Relaxed structures: P63/mmc Sr(0001) on Fm-3m BaF2(111)

1 cell of Sr(0001) on 1 of BaF2(111), with [1-210] along [10-1]; the film is strained by +1.8% and +1.8% in the plane and −0.7% along its normal. The learned potential PET-MAD placed the film on the substrate, for up to three pairs of terminations. DFT then relaxed up to 6 Å on each side of the interface, with the rest of the substrate held and the rest of the film rigid, and the same atoms of each slab alone.

The interface (Ba6F12Sr4), relaxed in r2SCAN+rVV10:
22
Lattice="4.3524 0 0 -2.1762 3.7693 0 0 0 46.08" pbc="T T F"
F 2.177 3.768 6.833
Ba 2.173 1.251 7.658
F -0.001 2.509 8.566
F 2.177 1.258 10.302
Ba -0.005 2.512 11.212
F 0 0 12.113
F 0 2.513 13.89
Ba 0 0 14.778
F 2.176 1.256 15.667
F 0 0 17.444
Ba 2.176 1.256 18.332
F 0 2.513 19.221
F 2.176 1.256 20.997
Ba -0.002 2.514 21.899
F 4.35 0.002 22.802
F -0.008 2.52 24.562
Ba 4.343 0.008 25.479
F 2.166 1.265 26.413
Sr 2.158 1.269 28.885
Sr 4.346 0.003 32.296
Sr 2.174 1.253 35.743
Sr -2.171 3.762 39.169

The strained slab of P63/mmc Sr(0001) alone (Sr4), relaxed in r2SCAN+rVV10:
4
Lattice="4.3524 0 0 -2.1762 3.7693 0 0 0 24" pbc="T T F"
Sr 2.163 1.246 6.831
Sr 2.163 3.767 10.255
Sr 2.152 1.25 13.744
Sr 2.159 3.76 17.169
